Relaxed point defects in Ca9Sb2Te6 (P-31m)

Each is one defect in a periodic cell, named by the atoms that it adds and removes. Nearby atoms may have rearranged, and its site needn't be the most stable one. Unless it was free, the lattice is the bulk crystal's, which may come from another functional.

One Te vacancy (Ca36Sb8Te23), relaxed in r2SCAN+rVV10:
67
Lattice="0 0 11.1421 15.563 0 0 -7.7815 13.4779 0" pbc="T T T"
Sb 3.884 2.241 0.037
Sb 11.679 2.256 0.004
Sb 0 4.484 0.008
Sb 7.781 8.994 0.008
Sb -3.898 11.237 0.037
Sb 3.898 11.222 0.004
Ca 10.507 0 1.828
Ca 6.469 2.428 1.752
Ca -1.313 11.05 1.752
Ca 14.13 2.452 1.902
Ca 2.468 4.273 1.912
Ca 10.248 4.27 1.903
Ca -1.045 6.738 1.904
Ca 6.736 6.74 1.904
Ca -5.314 9.205 1.912
Ca 2.467 9.208 1.903
Ca 6.348 11.026 1.902
Ca 2.961 0 1.986
Te 13.018 0 3.712
Te 1.284 2.148 3.75
Te 8.993 2.167 3.743
Te 5.16 4.496 3.713
Te -2.64 4.572 3.735
Te 1.386 6.734 3.74
Te 9.168 6.744 3.74
Te 5.142 8.906 3.735
Te -2.621 8.982 3.713
Te -6.497 11.33 3.75
Te 1.211 11.311 3.743
Ca 7.78 0 5.573
Ca 15.552 0 5.583
Ca 11.661 2.242 5.573
Ca 3.84 2.317 5.643
Ca -0.011 4.492 5.578
Ca 7.779 4.495 5.575
Ca -3.889 6.743 5.567
Ca 3.893 6.735 5.567
Ca -0.002 8.983 5.575
Ca 7.77 8.985 5.578
Ca -3.942 11.161 5.643
Ca 3.88 11.236 5.573
Te 2.557 0 7.428
Te 10.278 0 7.388
Te -1.25 2.168 7.413
Te 6.496 2.161 7.366
Te 10.402 4.548 7.423
Te 2.631 4.581 7.435
Te -1.396 6.74 7.409
Te 6.385 6.738 7.409
Te 2.621 8.93 7.423
Te 10.412 8.897 7.435
Te -1.285 11.317 7.366
Te 6.532 11.31 7.413
Ca 12.7 0 9.245
Ca 13.085 4.27 9.245
Ca 1.044 6.73 9.233
Ca 8.825 6.748 9.233
Ca 5.304 9.208 9.245
Ca 5.048 0 9.338
Ca 9.164 2.389 9.297
Ca 1.421 2.451 9.265
Ca 5.32 4.269 9.25
Ca -2.461 9.209 9.25
Ca -6.361 11.027 9.265
Ca 1.383 11.089 9.297
Sb 7.799 4.541 11.12
Sb 0.018 8.937 11.12
